Relaxed surfaces of CoAu7Bi6Sb10 (R-3)

Miller indices refer to the conventional cell with roughly a = 9.5 Å, c = 23.6 Å. A slab's termination, or an adsorbate's site, needn't be the most stable one. Unless it was free, the lattice is the bulk crystal's, which may come from another functional.

A (01-12) slab with CO2H added as an adsorbate (14 Au, 12 Bi, 1 C, 2 Co, 1 H, 2 O and 20 Sb atoms), relaxed in r2SCAN with the first 35 atoms held:
52
Lattice="9.511 0 0 0 9.6024 0 0 0 26.4817" pbc="T T F"
Bi 6.342 4.389 6.038
Sb 0.334 3.01 6.174
Sb 1.701 9.17 6.157
Sb 5.109 7.827 6.345
Au 2.702 1.955 7.074
Au 7.474 2.038 7.117
Au 2.7 6.787 7.105
Au 7.483 6.728 7.151
Sb 0.326 5.513 7.63
Sb 5.074 0.794 7.675
Sb 3.876 4.397 7.663
Bi 8.74 9.234 7.84
Sb 7.142 3.637 9.443
Sb 5.886 7.21 9.459
Bi 1.139 2.241 9.601
Bi 2.207 8.419 9.569
Co 0 0 10.344
Au 4.756 0 10.344
Au 0 4.801 10.344
Au 4.756 4.801 10.344
Bi 7.304 1.183 11.119
Bi 8.372 7.362 11.087
Sb 3.625 2.392 11.229
Sb 2.369 5.966 11.245
Bi 1.068 0.055 12.737
Sb 0 3.679 12.908
Sb 6.012 4.846 12.851
Sb 4.756 8.448 12.886
Au 2.378 2.446 13.722
Au 7.133 2.446 13.722
Au 2.378 7.247 13.722
Au 7.133 7.247 13.722
Sb 4.756 1.213 14.537
Sb 8.254 0.046 14.594
Sb 0 6.047 14.559
Bi 3.741 4.798 14.749
Sb 1.525 2.197 16.373
Sb 2.703 8.092 16.369
Bi 7.305 3.377 16.481
Bi 6.261 6.821 16.509
Au 0.426 4.589 16.909
Au 0.345 9.323 16.855
Au 5.087 9.355 16.869
Co 5.016 4.619 17.149
Sb 7.45 0.686 17.802
Bi 4.096 2.305 17.85
Sb 8.953 6.942 17.876
Bi 2.818 5.69 18.111
C 5.898 4.697 18.82
O 6.992 4.183 19.078
O 5.298 5.383 19.845
H 5.897 5.313 20.609

A (01-12) slab with CO2H added as an adsorbate (14 Au, 12 Bi, 1 C, 2 Co, 1 H, 2 O and 20 Sb atoms), relaxed in r2SCAN with the first 35 atoms held:
52
Lattice="9.511 0 0 0 9.6024 0 0 0 26.4817" pbc="T T F"
Bi 6.342 4.389 6.038
Sb 0.334 3.01 6.174
Sb 1.701 9.17 6.157
Sb 5.109 7.827 6.345
Au 2.702 1.955 7.074
Au 7.474 2.038 7.117
Au 2.7 6.787 7.105
Au 7.483 6.728 7.151
Sb 0.326 5.513 7.63
Sb 5.074 0.794 7.675
Sb 3.876 4.397 7.663
Bi 8.74 9.234 7.84
Sb 7.142 3.637 9.443
Sb 5.886 7.21 9.459
Bi 1.139 2.241 9.601
Bi 2.207 8.419 9.569
Co 0 0 10.344
Au 4.756 0 10.344
Au 0 4.801 10.344
Au 4.756 4.801 10.344
Bi 7.304 1.183 11.119
Bi 8.372 7.362 11.087
Sb 3.625 2.392 11.229
Sb 2.369 5.966 11.245
Bi 1.068 0.055 12.737
Sb 0 3.679 12.908
Sb 6.012 4.846 12.851
Sb 4.756 8.448 12.886
Au 2.378 2.446 13.722
Au 7.133 2.446 13.722
Au 2.378 7.247 13.722
Au 7.133 7.247 13.722
Sb 4.756 1.213 14.537
Sb 8.254 0.046 14.594
Sb 0 6.047 14.559
Bi 3.759 4.792 14.79
Sb 1.385 2.208 16.361
Bi 7.277 3.38 16.449
Sb 2.66 8.116 16.365
Bi 6.285 6.826 16.477
Au 0.349 4.623 16.944
Au 0.278 9.318 16.898
Au 5.093 9.312 16.888
Co 4.982 4.632 17.104
Bi 4.117 2.311 17.67
Sb 7.41 0.716 17.887
Sb 8.883 6.954 17.967
Bi 2.757 5.71 18.067
O 5.7 4.826 18.933
C 5.403 4.107 19.934
O 4.645 3.114 19.961
H 5.878 4.409 20.881

A (01-12) slab (14 Au, 12 Bi, 2 Co and 20 Sb atoms), relaxed in HSE06+D4 with the first 35 atoms held:
48
Lattice="9.511 0 0 0 9.6024 0 0 0 26.4817" pbc="T T F"
Bi 6.342 4.389 6.038
Sb 0.334 3.01 6.174
Sb 1.701 9.17 6.157
Sb 5.109 7.827 6.345
Au 2.702 1.955 7.074
Au 7.474 2.038 7.117
Au 2.7 6.787 7.105
Au 7.483 6.728 7.151
Sb 0.326 5.513 7.63
Sb 5.074 0.794 7.675
Sb 3.876 4.397 7.663
Bi 8.74 9.234 7.84
Sb 7.142 3.637 9.443
Sb 5.886 7.21 9.459
Bi 1.139 2.241 9.601
Bi 2.207 8.419 9.569
Co 0 0 10.344
Au 4.756 0 10.344
Au 0 4.801 10.344
Au 4.756 4.801 10.344
Bi 7.304 1.183 11.119
Bi 8.372 7.362 11.087
Sb 3.625 2.392 11.229
Sb 2.369 5.966 11.245
Bi 1.068 0.055 12.737
Sb 0 3.679 12.908
Sb 6.012 4.846 12.851
Sb 4.756 8.448 12.886
Au 2.378 2.446 13.722
Au 7.133 2.446 13.722
Au 2.378 7.247 13.722
Au 7.133 7.247 13.722
Sb 4.756 1.213 14.537
Sb 8.254 0.046 14.594
Sb 0 6.047 14.559
Bi 3.681 4.769 14.641
Sb 1.618 2.083 16.344
Sb 2.805 8.014 16.321
Bi 7.377 3.369 16.436
Bi 6.292 6.708 16.429
Co 5.046 4.478 16.749
Au 0.464 9.23 16.776
Au 5.185 9.237 16.792
Au 0.506 4.461 16.873
Sb 7.558 0.618 17.621
Bi 4.269 2.225 17.669
Sb 9.007 6.839 17.704
Bi 2.976 5.509 17.901

A (01-12) slab with CO2H added as an adsorbate (14 Au, 12 Bi, 1 C, 2 Co, 1 H, 2 O and 20 Sb atoms), relaxed in HSE06+D4 with the first 35 atoms held:
52
Lattice="9.511 0 0 0 9.6024 0 0 0 26.4817" pbc="T T F"
Bi 6.342 4.389 6.038
Sb 0.334 3.01 6.174
Sb 1.701 9.17 6.157
Sb 5.109 7.827 6.345
Au 2.702 1.955 7.074
Au 7.474 2.038 7.117
Au 2.7 6.787 7.105
Au 7.483 6.728 7.151
Sb 0.326 5.513 7.63
Sb 5.074 0.794 7.675
Sb 3.876 4.397 7.663
Bi 8.74 9.234 7.84
Sb 7.142 3.637 9.443
Sb 5.886 7.21 9.459
Bi 1.139 2.241 9.601
Bi 2.207 8.419 9.569
Co 0 0 10.344
Au 4.756 0 10.344
Au 0 4.801 10.344
Au 4.756 4.801 10.344
Bi 7.304 1.183 11.119
Bi 8.372 7.362 11.087
Sb 3.625 2.392 11.229
Sb 2.369 5.966 11.245
Bi 1.068 0.055 12.737
Sb 0 3.679 12.908
Sb 6.012 4.846 12.851
Sb 4.756 8.448 12.886
Au 2.378 2.446 13.722
Au 7.133 2.446 13.722
Au 2.378 7.247 13.722
Au 7.133 7.247 13.722
Sb 4.756 1.213 14.537
Sb 8.254 0.046 14.594
Sb 0 6.047 14.559
Bi 3.738 4.755 14.695
Sb 1.581 2.108 16.323
Sb 2.764 7.97 16.332
Bi 7.347 3.369 16.403
Bi 6.28 6.737 16.435
Au 0.459 4.474 16.838
Au 0.459 9.238 16.788
Au 5.111 9.243 16.788
Co 5.051 4.548 17.069
Sb 7.513 0.606 17.536
Bi 4.161 2.225 17.722
Sb 9.006 6.859 17.741
Bi 2.817 5.56 18.04
C 5.895 4.628 18.759
O 6.954 4.082 19.051
O 5.307 5.365 19.739
H 5.88 5.299 20.517

A (01-12) slab with CO2H added as an adsorbate (14 Au, 12 Bi, 1 C, 2 Co, 1 H, 2 O and 20 Sb atoms), relaxed in HSE06+D4 with the first 35 atoms held:
52
Lattice="9.511 0 0 0 9.6024 0 0 0 26.4817" pbc="T T F"
Bi 6.342 4.389 6.038
Sb 0.334 3.01 6.174
Sb 1.701 9.17 6.157
Sb 5.109 7.827 6.345
Au 2.702 1.955 7.074
Au 7.474 2.038 7.117
Au 2.7 6.787 7.105
Au 7.483 6.728 7.151
Sb 0.326 5.513 7.63
Sb 5.074 0.794 7.675
Sb 3.876 4.397 7.663
Bi 8.74 9.234 7.84
Sb 7.142 3.637 9.443
Sb 5.886 7.21 9.459
Bi 1.139 2.241 9.601
Bi 2.207 8.419 9.569
Co 0 0 10.344
Au 4.756 0 10.344
Au 0 4.801 10.344
Au 4.756 4.801 10.344
Bi 7.304 1.183 11.119
Bi 8.372 7.362 11.087
Sb 3.625 2.392 11.229
Sb 2.369 5.966 11.245
Bi 1.068 0.055 12.737
Sb 0 3.679 12.908
Sb 6.012 4.846 12.851
Sb 4.756 8.448 12.886
Au 2.378 2.446 13.722
Au 7.133 2.446 13.722
Au 2.378 7.247 13.722
Au 7.133 7.247 13.722
Sb 4.756 1.213 14.537
Sb 8.254 0.046 14.594
Sb 0 6.047 14.559
Bi 3.757 4.742 14.728
Sb 1.484 2.103 16.311
Sb 2.736 7.973 16.329
Bi 7.328 3.372 16.38
Bi 6.3 6.732 16.412
Au 0.421 9.216 16.808
Au 5.102 9.201 16.776
Au 0.411 4.49 16.87
Co 5.011 4.547 17.05
Sb 7.482 0.591 17.557
Bi 4.173 2.207 17.609
Sb 8.958 6.859 17.809
Bi 2.772 5.575 18.013
O 5.741 4.743 18.838
O 4.602 3.127 19.9
C 5.404 4.072 19.854
H 5.893 4.382 20.791
